Relaxed structures from a DFT study of these cases:
- MoOCl4 adsorbed on chlorinated monoclinic HfO2(-111), with 2.3 terminal Cl and 6.9 bridging Cl per nm²
- the reaction Cl* + MoOCl4 → MoOCl5* (bound by one of its O in the place of that Cl) on chlorinated monoclinic HfO2(-111), with 2.3 terminal Cl and 6.9 bridging Cl per nm²

They can include metastable forms and reference structures, such as a clean host or a free molecule. Learned potentials proposed many of the starting structures, and made any amorphous part.

A slab (Cl28Hf36MoO61), relaxed in r2SCAN+rVV10 with the first 42 atoms held:
126
Lattice="11.8704 0 0 -4.9449 11.0328 0 0 0 30" pbc="T T F"
Cl 4.512 2.11 6
Cl -1.092 5.788 6.001
Cl 5.172 9.465 6
Cl -0.351 2.509 6.469
Cl 5.913 6.187 6.468
Cl 0.31 9.863 6.469
Cl 7.944 3.608 6.684
Cl 2.34 7.286 6.684
Cl -3.265 10.963 6.684
Cl 7.888 0.628 6.99
Cl 2.283 4.305 6.99
Cl -3.322 7.982 6.99
O 10.39 0.469 8.192
Hf 9.594 2.335 8.177
O 4.785 4.146 8.191
Hf 3.989 6.012 8.177
O -0.821 7.824 8.192
Hf -1.616 9.69 8.177
Hf 3.752 2.41 8.281
Hf -1.853 6.087 8.281
Hf 4.412 9.765 8.281
O 4.139 0.48 8.472
O -1.466 4.158 8.473
O 4.799 7.835 8.473
Hf 6.124 0.074 8.667
Hf 0.519 3.752 8.666
Hf 6.784 7.429 8.666
O 1.78 2.051 8.759
O 8.045 5.728 8.76
O 2.44 9.406 8.759
Hf 0.452 0.42 8.874
Hf 6.717 4.098 8.874
Hf 1.112 7.775 8.874
O 5.896 2.092 9.122
O 0.29 5.77 9.122
O 6.556 9.447 9.122
O -0.585 2.196 9.509
O 5.68 5.873 9.509
O 0.076 9.551 9.509
O 8.383 2.891 9.671
O 2.778 6.569 9.671
O -2.828 10.246 9.671
O 3.759 2.923 10.388
O -1.846 6.598 10.388
O 4.421 10.275 10.388
O 6.625 0.19 10.747
O 1.018 3.867 10.747
O 7.284 7.545 10.746
O 0.229 0.289 10.985
O 6.496 3.968 10.985
O 0.889 7.644 10.985
Hf 5.436 2.035 11.284
Hf -0.167 5.71 11.284
Hf 6.103 9.385 11.278
O 4.193 0.409 11.449
O -1.414 4.086 11.452
O 4.853 7.766 11.452
Hf -0.273 2.315 11.623
Hf 5.992 5.993 11.625
Hf 0.387 9.669 11.622
Hf 8.527 3.477 11.669
Hf 2.923 7.154 11.668
Hf -2.682 10.834 11.667
O 9.671 1.689 11.831
O 4.068 5.37 11.828
O -1.538 9.047 11.827
Hf 8.422 0.063 11.975
Hf 2.824 3.741 11.982
Hf -2.78 7.416 11.982
O 1.755 1.822 12.295
O 8.019 5.496 12.299
O 2.416 9.174 12.294
O 7.236 1.909 12.517
O 1.634 5.586 12.515
O -3.971 9.263 12.515
O 4.497 2.846 12.883
O -1.109 6.521 12.882
O 5.159 10.199 12.881
O -0.126 2.902 13.645
O 6.14 6.583 13.646
O 0.542 10.261 13.639
O 3.239 7.263 13.75
O -2.361 10.943 13.748
O 8.845 3.579 13.753
O 7.979 0 14.136
O 2.37 3.679 14.146
O -3.235 7.357 14.147
Hf 1.551 1.68 14.413
Hf 7.812 5.355 14.416
Hf 2.206 9.029 14.413
O 0.212 0.062 14.488
O 6.474 3.737 14.513
O 0.865 7.412 14.502
Hf 7.732 2.02 14.573
Hf 2.126 5.7 14.574
Hf -3.472 9.378 14.57
O 9.716 1.616 14.825
O 4.113 5.301 14.809
O -1.488 8.978 14.798
Hf 4.501 3.371 14.996
Hf -1.105 7.047 14.993
Hf 5.169 10.716 14.951
O 3.467 1.631 15.112
Hf -1.353 3.441 15.142
O -2.139 5.305 15.108
Hf 4.912 7.12 15.145
O 4.125 8.983 15.112
Hf -0.69 10.8 15.133
Cl 5.987 1.466 16.269
Cl 0.376 5.138 16.267
Cl 6.639 8.857 16.259
Cl 0.305 2.153 16.61
Cl 6.588 5.868 16.61
Cl 0.969 9.521 16.603
Cl 8.587 3.268 16.812
Cl 2.96 6.936 16.793
Cl -2.613 10.616 16.8
Cl 3.786 3.671 17.287
Cl -1.834 7.348 17.28
Cl 4.352 11.027 17.259
Cl 5.135 8.13 19.271
Cl 6.991 10.693 19.508
Cl 2.596 9.908 19.996
Mo 4.856 10.223 20.219
Cl 9.423 1.446 20.338
O 5.098 9.861 21.81

A slab (Cl28Hf36MoO61), relaxed in r2SCAN+rVV10 with the first 42 atoms held:
126
Lattice="11.8704 0 0 -4.9449 11.0328 0 0 0 30" pbc="T T F"
Cl 4.512 2.11 6
Cl -1.092 5.788 6.001
Cl 5.172 9.465 6
Cl -0.351 2.509 6.469
Cl 5.913 6.187 6.468
Cl 0.31 9.863 6.469
Cl 7.944 3.608 6.684
Cl 2.34 7.286 6.684
Cl -3.265 10.963 6.684
Cl 7.888 0.628 6.99
Cl 2.283 4.305 6.99
Cl -3.322 7.982 6.99
O 10.39 0.469 8.192
Hf 9.594 2.335 8.177
O 4.785 4.146 8.191
Hf 3.989 6.012 8.177
O -0.821 7.824 8.192
Hf -1.616 9.69 8.177
Hf 3.752 2.41 8.281
Hf -1.853 6.087 8.281
Hf 4.412 9.765 8.281
O 4.139 0.48 8.472
O -1.466 4.158 8.473
O 4.799 7.835 8.473
Hf 6.124 0.074 8.667
Hf 0.519 3.752 8.666
Hf 6.784 7.429 8.666
O 1.78 2.051 8.759
O 8.045 5.728 8.76
O 2.44 9.406 8.759
Hf 0.452 0.42 8.874
Hf 6.717 4.098 8.874
Hf 1.112 7.775 8.874
O 5.896 2.092 9.122
O 0.29 5.77 9.122
O 6.556 9.447 9.122
O -0.585 2.196 9.509
O 5.68 5.873 9.509
O 0.076 9.551 9.509
O 8.383 2.891 9.671
O 2.778 6.569 9.671
O -2.828 10.246 9.671
O 3.761 2.92 10.387
O -1.846 6.6 10.388
O 4.419 10.275 10.388
O 6.625 0.19 10.747
O 1.019 3.868 10.746
O 7.283 7.544 10.747
O 0.229 0.288 10.985
O 6.495 3.966 10.985
O 0.891 7.645 10.985
Hf 5.443 2.029 11.278
Hf -0.169 5.712 11.285
Hf 6.099 9.387 11.284
O -1.413 4.087 11.45
O 4.194 0.411 11.452
O 4.851 7.763 11.453
Hf -0.274 2.314 11.622
Hf 5.992 5.993 11.624
Hf 0.387 9.671 11.625
Hf 8.528 3.478 11.668
Hf 2.922 7.155 11.669
Hf -2.683 10.832 11.667
O 9.672 1.692 11.827
O 4.066 5.367 11.831
O -1.537 9.047 11.828
Hf 8.431 0.061 11.983
Hf 2.816 3.741 11.974
Hf -2.781 7.418 11.983
O 1.756 1.819 12.293
O 8.02 5.499 12.296
O 2.414 9.174 12.3
O 7.239 1.908 12.516
O 1.63 5.587 12.517
O -3.971 9.262 12.514
O 4.499 2.844 12.88
O -1.108 6.524 12.884
O 5.156 10.198 12.882
O -0.118 2.906 13.639
O 6.14 6.58 13.645
O 0.535 10.261 13.646
O 8.849 3.588 13.749
O -2.366 10.94 13.748
O 3.239 7.257 13.754
O 7.974 0.003 14.149
O 2.374 3.677 14.135
O -3.235 7.356 14.147
Hf 1.546 1.674 14.411
Hf 7.816 5.357 14.414
Hf 2.207 9.033 14.417
O 0.205 0.056 14.5
O 6.477 3.74 14.488
O 0.869 7.414 14.514
Hf 7.738 2.023 14.572
Hf 2.126 5.698 14.574
Hf -3.479 9.378 14.573
O 9.722 1.623 14.799
O 4.11 5.294 14.824
O -1.492 8.979 14.808
Hf 4.508 3.361 14.948
Hf -1.104 7.049 14.998
Hf 5.161 10.724 14.992
O 3.466 1.628 15.109
Hf -1.349 3.445 15.134
O -2.138 5.308 15.114
Hf 4.912 7.119 15.141
O 4.126 8.983 15.11
Hf -0.693 10.798 15.144
Cl 5.976 1.503 16.264
Cl 0.383 5.145 16.272
Cl 6.643 8.813 16.266
Cl 0.309 2.166 16.601
Cl 6.568 5.829 16.61
Cl 0.983 9.547 16.611
Cl 8.597 3.26 16.801
Cl 2.982 6.947 16.813
Cl -2.649 10.616 16.789
Cl 3.683 3.675 17.255
Cl -1.818 7.352 17.289
Cl 4.449 11.025 17.284
Cl 4.379 0.797 19.305
Cl 6.313 3.306 19.497
Cl 1.896 2.662 19.998
Mo 4.165 2.914 20.219
Cl 3.856 5.183 20.3
O 4.399 2.572 21.815

A slab (Cl28Hf36MoO61), relaxed in r2SCAN+rVV10 with the first 42 atoms held:
126
Lattice="11.8704 0 0 -4.9449 11.0328 0 0 0 30" pbc="T T F"
Cl 4.512 2.11 6
Cl -1.092 5.788 6.001
Cl 5.172 9.465 6
Cl -0.351 2.509 6.469
Cl 5.913 6.187 6.468
Cl 0.31 9.863 6.469
Cl 7.944 3.608 6.684
Cl 2.34 7.286 6.684
Cl -3.265 10.963 6.684
Cl 7.888 0.628 6.99
Cl 2.283 4.305 6.99
Cl -3.322 7.982 6.99
O 10.39 0.469 8.192
Hf 9.594 2.335 8.177
O 4.785 4.146 8.191
Hf 3.989 6.012 8.177
O -0.821 7.824 8.192
Hf -1.616 9.69 8.177
Hf 3.752 2.41 8.281
Hf -1.853 6.087 8.281
Hf 4.412 9.765 8.281
O 4.139 0.48 8.472
O -1.466 4.158 8.473
O 4.799 7.835 8.473
Hf 6.124 0.074 8.667
Hf 0.519 3.752 8.666
Hf 6.784 7.429 8.666
O 1.78 2.051 8.759
O 8.045 5.728 8.76
O 2.44 9.406 8.759
Hf 0.452 0.42 8.874
Hf 6.717 4.098 8.874
Hf 1.112 7.775 8.874
O 5.896 2.092 9.122
O 0.29 5.77 9.122
O 6.556 9.447 9.122
O -0.585 2.196 9.509
O 5.68 5.873 9.509
O 0.076 9.551 9.509
O 8.383 2.891 9.671
O 2.778 6.569 9.671
O -2.828 10.246 9.671
O 3.761 2.92 10.388
O -1.846 6.6 10.388
O 4.419 10.275 10.388
O 6.624 0.19 10.747
O 1.02 3.868 10.746
O 7.283 7.544 10.747
O 0.229 0.289 10.985
O 6.495 3.966 10.986
O 0.891 7.645 10.985
Hf 5.443 2.029 11.278
Hf -0.169 5.712 11.284
Hf 6.098 9.387 11.284
O 4.193 0.411 11.451
O -1.413 4.087 11.45
O 4.851 7.763 11.453
Hf -0.274 2.314 11.622
Hf 5.992 5.993 11.624
Hf 0.387 9.671 11.625
Hf 8.528 3.478 11.667
Hf 2.922 7.155 11.669
Hf -2.683 10.832 11.667
O 9.672 1.692 11.827
O 4.066 5.367 11.831
O -1.537 9.047 11.828
Hf 8.431 0.061 11.983
Hf 2.816 3.741 11.974
Hf -2.781 7.418 11.982
O 1.756 1.819 12.293
O 8.02 5.499 12.296
O 2.414 9.174 12.3
O 7.239 1.908 12.516
O 1.631 5.587 12.517
O -3.971 9.263 12.514
O 4.498 2.843 12.881
O -1.108 6.524 12.883
O 5.156 10.198 12.882
O -0.118 2.905 13.639
O 6.14 6.58 13.645
O 0.535 10.262 13.645
O 8.848 3.588 13.748
O -2.365 10.941 13.749
O 3.24 7.258 13.753
O 7.974 0.002 14.148
O 2.374 3.678 14.135
O -3.235 7.357 14.146
Hf 1.546 1.674 14.412
Hf 7.815 5.358 14.414
Hf 2.207 9.033 14.416
O 0.206 0.056 14.502
O 6.476 3.74 14.489
O 0.869 7.415 14.513
Hf 7.737 2.023 14.572
Hf 2.127 5.699 14.573
Hf -3.479 9.378 14.574
O 9.722 1.623 14.798
O 4.11 5.294 14.824
O -1.492 8.979 14.807
Hf 4.508 3.361 14.949
Hf -1.104 7.049 14.996
Hf 5.161 10.725 14.993
O 3.464 1.629 15.114
Hf -1.35 3.445 15.133
O -2.138 5.308 15.112
Hf 4.912 7.119 15.142
O 4.126 8.983 15.109
Hf -0.693 10.799 15.144
Cl 5.977 1.502 16.263
Cl 0.382 5.145 16.269
Cl 6.643 8.813 16.266
Cl 0.31 2.167 16.602
Cl 6.568 5.829 16.611
Cl 0.981 9.546 16.61
Cl 8.598 3.26 16.8
Cl 2.981 6.948 16.811
Cl -2.646 10.612 16.791
Cl 3.688 3.678 17.256
Cl -1.819 7.349 17.287
Cl 4.443 11.026 17.282
Cl 4.374 0.828 19.311
Cl 6.344 3.307 19.49
Cl 1.919 2.73 20.026
Mo 4.192 2.948 20.22
Cl 3.92 5.221 20.284
O 4.429 2.612 21.817

A slab (Cl28Hf36MoO61), relaxed in r2SCAN+rVV10 with the first 42 atoms held:
126
Lattice="11.8704 0 0 -4.9449 11.0328 0 0 0 30" pbc="T T F"
Cl 4.512 2.11 6
Cl -1.092 5.788 6.001
Cl 5.172 9.465 6
Cl -0.351 2.509 6.469
Cl 5.913 6.187 6.468
Cl 0.31 9.863 6.469
Cl 7.944 3.608 6.684
Cl 2.34 7.286 6.684
Cl -3.265 10.963 6.684
Cl 7.888 0.628 6.99
Cl 2.283 4.305 6.99
Cl -3.322 7.982 6.99
O 10.39 0.469 8.192
Hf 9.594 2.335 8.177
O 4.785 4.146 8.191
Hf 3.989 6.012 8.177
O -0.821 7.824 8.192
Hf -1.616 9.69 8.177
Hf 3.752 2.41 8.281
Hf -1.853 6.087 8.281
Hf 4.412 9.765 8.281
O 4.139 0.48 8.472
O -1.466 4.158 8.473
O 4.799 7.835 8.473
Hf 6.124 0.074 8.667
Hf 0.519 3.752 8.666
Hf 6.784 7.429 8.666
O 1.78 2.051 8.759
O 8.045 5.728 8.76
O 2.44 9.406 8.759
Hf 0.452 0.42 8.874
Hf 6.717 4.098 8.874
Hf 1.112 7.775 8.874
O 5.896 2.092 9.122
O 0.29 5.77 9.122
O 6.556 9.447 9.122
O -0.585 2.196 9.509
O 5.68 5.873 9.509
O 0.076 9.551 9.509
O 8.383 2.891 9.671
O 2.778 6.569 9.671
O -2.828 10.246 9.671
O 3.76 2.922 10.387
O -1.846 6.598 10.389
O 4.42 10.276 10.388
O 6.624 0.19 10.747
O 1.018 3.868 10.747
O 7.284 7.545 10.748
O 0.23 0.289 10.985
O 6.495 3.967 10.985
O 0.89 7.644 10.985
Hf 5.439 2.032 11.283
Hf -0.168 5.71 11.284
Hf 6.099 9.387 11.284
O 4.192 0.409 11.45
O -1.413 4.087 11.453
O 4.852 7.765 11.452
Hf -0.273 2.315 11.622
Hf 5.993 5.993 11.622
Hf 0.387 9.67 11.622
Hf 8.527 3.477 11.667
Hf 2.922 7.154 11.667
Hf -2.683 10.831 11.666
O 9.672 1.691 11.828
O 4.067 5.368 11.828
O -1.538 9.046 11.826
Hf 8.429 0.062 11.981
Hf 2.824 3.74 11.98
Hf -2.781 7.417 11.984
O 1.755 1.819 12.294
O 8.02 5.497 12.297
O 2.415 9.174 12.295
O 7.238 1.909 12.516
O 1.633 5.585 12.517
O -3.972 9.264 12.518
O 4.495 2.84 12.882
O -1.108 6.522 12.884
O 5.158 10.201 12.883
O -0.122 2.903 13.646
O 6.143 6.584 13.642
O 0.538 10.26 13.642
O -2.365 10.942 13.75
O 8.845 3.585 13.75
O 3.236 7.262 13.75
O 7.976 0.001 14.142
O 2.371 3.677 14.145
O -3.237 7.356 14.149
Hf 1.55 1.675 14.407
Hf 7.812 5.354 14.413
Hf 2.206 9.032 14.411
O 0.209 0.06 14.508
O 6.472 3.736 14.504
O 0.868 7.411 14.511
Hf 7.732 2.021 14.573
Hf 2.126 5.698 14.572
Hf -3.479 9.377 14.575
O 9.718 1.624 14.809
O 4.112 5.301 14.801
O -1.493 8.976 14.802
Hf 4.5 3.369 14.988
Hf -1.105 7.047 14.994
Hf 5.158 10.724 14.988
O 3.46 1.629 15.124
Hf -1.356 3.445 15.136
O -2.14 5.307 15.111
Hf 4.911 7.12 15.136
O 4.124 8.982 15.107
Hf -0.694 10.798 15.137
Cl 5.983 1.466 16.265
Cl 0.381 5.134 16.266
Cl 6.638 8.837 16.275
Cl 0.313 2.153 16.613
Cl 6.582 5.855 16.605
Cl 0.97 9.52 16.605
Cl 8.578 3.268 16.799
Cl 2.984 6.936 16.81
Cl -2.618 10.6 16.805
Cl 3.806 3.689 17.282
Cl -1.817 7.339 17.289
Cl 4.386 11.023 17.268
Cl -4.824 10.881 19.676
Cl 2.83 1.442 19.818
Cl 10.372 2.543 19.774
Cl 1.206 4.14 19.759
Mo 0.66 1.982 20.304
O 0.637 1.954 21.953

A slab (Cl28Hf36MoO61), relaxed in r2SCAN+rVV10 with the first 42 atoms held:
126
Lattice="11.8704 0 0 -4.9449 11.0328 0 0 0 30" pbc="T T F"
Cl 4.512 2.11 6
Cl -1.092 5.788 6.001
Cl 5.172 9.465 6
Cl -0.351 2.509 6.469
Cl 5.913 6.187 6.468
Cl 0.31 9.863 6.469
Cl 7.944 3.608 6.684
Cl 2.34 7.286 6.684
Cl -3.265 10.963 6.684
Cl 7.888 0.628 6.99
Cl 2.283 4.305 6.99
Cl -3.322 7.982 6.99
O 10.39 0.469 8.192
Hf 9.594 2.335 8.177
O 4.785 4.146 8.191
Hf 3.989 6.012 8.177
O -0.821 7.824 8.192
Hf -1.616 9.69 8.177
Hf 3.752 2.41 8.281
Hf -1.853 6.087 8.281
Hf 4.412 9.765 8.281
O 4.139 0.48 8.472
O -1.466 4.158 8.473
O 4.799 7.835 8.473
Hf 6.124 0.074 8.667
Hf 0.519 3.752 8.666
Hf 6.784 7.429 8.666
O 1.78 2.051 8.759
O 8.045 5.728 8.76
O 2.44 9.406 8.759
Hf 0.452 0.42 8.874
Hf 6.717 4.098 8.874
Hf 1.112 7.775 8.874
O 5.896 2.092 9.122
O 0.29 5.77 9.122
O 6.556 9.447 9.122
O -0.585 2.196 9.509
O 5.68 5.873 9.509
O 0.076 9.551 9.509
O 8.383 2.891 9.671
O 2.778 6.569 9.671
O -2.828 10.246 9.671
O 3.76 2.922 10.389
O -1.846 6.599 10.389
O 4.42 10.276 10.387
O 6.624 0.19 10.748
O 1.02 3.868 10.747
O 7.283 7.545 10.747
O 0.229 0.29 10.985
O 6.495 3.967 10.985
O 0.89 7.644 10.986
Hf 5.438 2.032 11.284
Hf -0.167 5.71 11.284
Hf 6.099 9.387 11.283
O 4.192 0.409 11.449
O -1.412 4.087 11.449
O 4.851 7.764 11.451
Hf -0.272 2.315 11.622
Hf 5.992 5.993 11.623
Hf 0.387 9.671 11.623
Hf 8.529 3.479 11.665
Hf 2.922 7.154 11.668
Hf -2.683 10.833 11.667
O 9.673 1.692 11.829
O 4.067 5.368 11.831
O -1.538 9.047 11.828
Hf 8.43 0.061 11.979
Hf 2.824 3.738 11.983
Hf -2.781 7.417 11.981
O 1.755 1.82 12.296
O 8.019 5.499 12.295
O 2.413 9.174 12.296
O 7.24 1.911 12.513
O 1.633 5.584 12.519
O -3.972 9.264 12.513
O 4.496 2.839 12.886
O -1.108 6.521 12.884
O 5.155 10.195 12.882
O -0.12 2.907 13.641
O 6.14 6.582 13.644
O 0.534 10.261 13.645
O 8.849 3.591 13.747
O 3.239 7.262 13.752
O -2.365 10.942 13.75
O 7.977 0.002 14.141
O 2.372 3.676 14.149
O -3.236 7.357 14.146
Hf 1.547 1.675 14.414
Hf 7.813 5.357 14.412
Hf 2.205 9.034 14.411
O 0.203 0.059 14.499
O 6.474 3.739 14.503
O 0.868 7.413 14.51
Hf 7.736 2.026 14.563
Hf 2.126 5.699 14.572
Hf -3.482 9.378 14.57
O 9.719 1.624 14.806
O 4.11 5.298 14.816
O -1.496 8.978 14.808
Hf 4.502 3.367 14.994
Hf -1.105 7.048 14.993
Hf 5.157 10.725 14.988
O 3.461 1.627 15.128
Hf -1.351 3.446 15.134
O -2.14 5.309 15.116
Hf 4.91 7.121 15.138
O 4.119 8.984 15.115
Hf -0.696 10.797 15.143
Cl 5.997 1.466 16.245
Cl 0.382 5.144 16.268
Cl 6.636 8.82 16.261
Cl 0.31 2.167 16.607
Cl 6.58 5.844 16.608
Cl 0.974 9.523 16.608
Cl 8.594 3.264 16.804
Cl 2.987 6.935 16.817
Cl -2.659 10.603 16.786
Cl 3.806 3.659 17.3
Cl -1.813 7.348 17.292
Cl 4.436 11.026 17.286
O 4.472 0.544 18.738
Cl 6.736 2.488 19.692
Cl 2.075 10.425 20.097
Mo 5.241 0.824 20.177
Cl 3.969 2.443 21.167
Cl -0.667 10.382 21.635

A slab (Cl28Hf36MoO61), relaxed in r2SCAN+rVV10 with the first 42 atoms held:
126
Lattice="11.8704 0 0 -4.9449 11.0328 0 0 0 30" pbc="T T F"
Cl 4.512 2.11 6
Cl -1.092 5.788 6.001
Cl 5.172 9.465 6
Cl -0.351 2.509 6.469
Cl 5.913 6.187 6.468
Cl 0.31 9.863 6.469
Cl 7.944 3.608 6.684
Cl 2.34 7.286 6.684
Cl -3.265 10.963 6.684
Cl 7.888 0.628 6.99
Cl 2.283 4.305 6.99
Cl -3.322 7.982 6.99
O 10.39 0.469 8.192
Hf 9.594 2.335 8.177
O 4.785 4.146 8.191
Hf 3.989 6.012 8.177
O -0.821 7.824 8.192
Hf -1.616 9.69 8.177
Hf 3.752 2.41 8.281
Hf -1.853 6.087 8.281
Hf 4.412 9.765 8.281
O 4.139 0.48 8.472
O -1.466 4.158 8.473
O 4.799 7.835 8.473
Hf 6.124 0.074 8.667
Hf 0.519 3.752 8.666
Hf 6.784 7.429 8.666
O 1.78 2.051 8.759
O 8.045 5.728 8.76
O 2.44 9.406 8.759
Hf 0.452 0.42 8.874
Hf 6.717 4.098 8.874
Hf 1.112 7.775 8.874
O 5.896 2.092 9.122
O 0.29 5.77 9.122
O 6.556 9.447 9.122
O -0.585 2.196 9.509
O 5.68 5.873 9.509
O 0.076 9.551 9.509
O 8.383 2.891 9.671
O 2.778 6.569 9.671
O -2.828 10.246 9.671
O 3.761 2.92 10.388
O -1.846 6.6 10.388
O 4.419 10.275 10.388
O 6.624 0.19 10.747
O 1.02 3.868 10.746
O 7.283 7.544 10.747
O 0.229 0.289 10.985
O 6.495 3.966 10.985
O 0.891 7.645 10.985
Hf 5.443 2.03 11.278
Hf -0.169 5.712 11.285
Hf 6.098 9.387 11.284
O -1.412 4.087 11.45
O 4.193 0.411 11.452
O 4.851 7.763 11.453
Hf -0.274 2.314 11.622
Hf 5.992 5.993 11.624
Hf 0.387 9.671 11.625
Hf 8.528 3.478 11.667
Hf 2.922 7.154 11.669
Hf -2.683 10.832 11.668
O 9.672 1.692 11.826
O 4.066 5.367 11.831
O -1.537 9.047 11.828
Hf 8.431 0.061 11.982
Hf 2.816 3.741 11.975
Hf -2.782 7.419 11.982
O 1.756 1.819 12.293
O 8.02 5.499 12.295
O 2.414 9.174 12.3
O 7.239 1.908 12.515
O 1.631 5.586 12.517
O -3.972 9.263 12.515
O 4.499 2.844 12.881
O -1.108 6.524 12.884
O 5.156 10.199 12.882
O -0.117 2.906 13.639
O 6.14 6.58 13.644
O 0.535 10.261 13.645
O 8.849 3.588 13.747
O -2.366 10.94 13.749
O 3.239 7.257 13.753
O 7.975 0.002 14.147
O 2.374 3.677 14.136
O -3.236 7.357 14.147
Hf 1.546 1.674 14.412
Hf 7.816 5.358 14.413
Hf 2.208 9.032 14.416
O 0.205 0.056 14.502
O 6.477 3.74 14.489
O 0.869 7.414 14.514
Hf 7.738 2.023 14.571
Hf 2.127 5.698 14.574
Hf -3.48 9.378 14.574
O 9.722 1.623 14.797
O 4.112 5.293 14.823
O -1.493 8.979 14.808
Hf 4.509 3.36 14.95
Hf -1.104 7.049 14.996
Hf 5.159 10.725 14.994
O 3.465 1.627 15.111
Hf -1.349 3.445 15.133
O -2.137 5.308 15.112
Hf 4.913 7.119 15.141
O 4.127 8.982 15.106
Hf -0.693 10.798 15.144
Cl 5.979 1.501 16.259
Cl 0.383 5.143 16.27
Cl 6.64 8.819 16.27
Cl 0.307 2.164 16.603
Cl 6.572 5.833 16.609
Cl 0.982 9.545 16.61
Cl 8.597 3.262 16.799
Cl 2.983 6.945 16.812
Cl -2.644 10.613 16.793
Cl 3.692 3.671 17.257
Cl -1.82 7.349 17.287
Cl 4.418 11.026 17.277
Cl 4.49 0.785 19.274
Cl 6.336 3.353 19.509
Cl 1.944 2.551 20.002
Mo 4.203 2.875 20.223
Cl 3.815 5.13 20.328
O 4.447 2.52 21.814

A slab (Cl28Hf36MoO61), relaxed in r2SCAN+rVV10 with the first 42 atoms held:
126
Lattice="11.8704 0 0 -4.9449 11.0328 0 0 0 30" pbc="T T F"
Cl 4.511 2.11 6
Cl -1.092 5.788 6.001
Cl 5.171 9.465 6
Cl -0.351 2.509 6.469
Cl 5.913 6.187 6.468
Cl 0.31 9.863 6.469
Cl 7.944 3.608 6.684
Cl 2.34 7.286 6.684
Cl -3.265 10.963 6.684
Cl 7.888 0.628 6.99
Cl 2.283 4.305 6.99
Cl -3.322 7.982 6.99
O 10.39 0.469 8.192
Hf 9.594 2.335 8.177
O 4.785 4.146 8.191
Hf 3.989 6.012 8.177
O -0.821 7.824 8.192
Hf -1.616 9.69 8.177
Hf 3.752 2.41 8.281
Hf -1.853 6.087 8.281
Hf 4.413 9.765 8.281
O 4.139 0.48 8.472
O -1.466 4.158 8.473
O 4.799 7.835 8.473
Hf 6.124 0.074 8.667
Hf 0.519 3.752 8.666
Hf 6.784 7.429 8.666
O 1.78 2.051 8.759
O 8.045 5.729 8.76
O 2.44 9.406 8.759
Hf 0.452 0.42 8.874
Hf 6.717 4.098 8.874
Hf 1.112 7.775 8.874
O 5.896 2.092 9.122
O 0.29 5.77 9.121
O 6.556 9.447 9.121
O -0.585 2.196 9.509
O 5.681 5.873 9.509
O 0.076 9.551 9.509
O 8.383 2.891 9.671
O 2.777 6.569 9.671
O -2.828 10.246 9.671
O 3.759 2.921 10.388
O -1.845 6.599 10.388
O 4.42 10.276 10.389
O 6.624 0.189 10.747
O 1.019 3.868 10.748
O 7.284 7.545 10.748
O 0.23 0.29 10.986
O 6.494 3.966 10.985
O 0.89 7.644 10.985
Hf 5.438 2.032 11.283
Hf -0.167 5.71 11.283
Hf 6.098 9.388 11.285
O 4.191 0.409 11.451
O -1.413 4.087 11.452
O 4.852 7.764 11.451
Hf -0.273 2.316 11.623
Hf 5.993 5.992 11.622
Hf 0.387 9.67 11.622
Hf 8.528 3.477 11.667
Hf 2.923 7.155 11.666
Hf -2.683 10.832 11.668
O 9.673 1.691 11.829
O 4.067 5.369 11.828
O -1.539 9.047 11.827
Hf 8.43 0.061 11.981
Hf 2.824 3.739 11.981
Hf -2.782 7.418 11.981
O 1.754 1.82 12.298
O 8.02 5.496 12.295
O 2.415 9.175 12.296
O 7.238 1.907 12.515
O 1.633 5.587 12.516
O -3.973 9.265 12.518
O 4.496 2.843 12.881
O -1.108 6.523 12.883
O 5.158 10.198 12.885
O -0.125 2.905 13.645
O 6.143 6.58 13.642
O 0.54 10.262 13.642
O 8.845 3.583 13.75
O 3.241 7.264 13.75
O -2.368 10.941 13.751
O 7.977 0 14.146
O 2.368 3.68 14.147
O -3.235 7.355 14.141
Hf 1.546 1.678 14.415
Hf 7.813 5.353 14.412
Hf 2.207 9.033 14.412
O 0.207 0.059 14.513
O 6.472 3.735 14.503
O 0.869 7.415 14.504
Hf 7.731 2.021 14.569
Hf 2.127 5.701 14.57
Hf -3.478 9.376 14.574
O 9.717 1.622 14.813
O 4.112 5.3 14.805
O -1.492 8.978 14.801
Hf 4.501 3.37 14.988
Hf -1.106 7.046 14.985
Hf 5.16 10.724 14.994
O 3.465 1.63 15.111
Hf -1.353 3.442 15.141
O -2.139 5.303 15.11
Hf 4.912 7.121 15.135
O 4.122 8.984 15.117
Hf -0.694 10.799 15.134
Cl 5.986 1.458 16.262
Cl 0.377 5.161 16.266
Cl 6.643 8.823 16.267
Cl 0.321 2.182 16.613
Cl 6.577 5.844 16.605
Cl 0.963 9.51 16.609
Cl 8.571 3.259 16.799
Cl 2.995 6.933 16.812
Cl -2.62 10.62 16.809
Cl 3.799 3.664 17.287
Cl -1.895 7.354 17.262
Cl 4.444 11.024 17.29
O 0.738 6.781 19.071
Cl -1.229 4.335 19.398
Cl 1.783 4.073 20.184
Mo 0.289 5.796 20.32
Cl -1.518 6.869 21.216
Cl 1.488 6.546 22.114
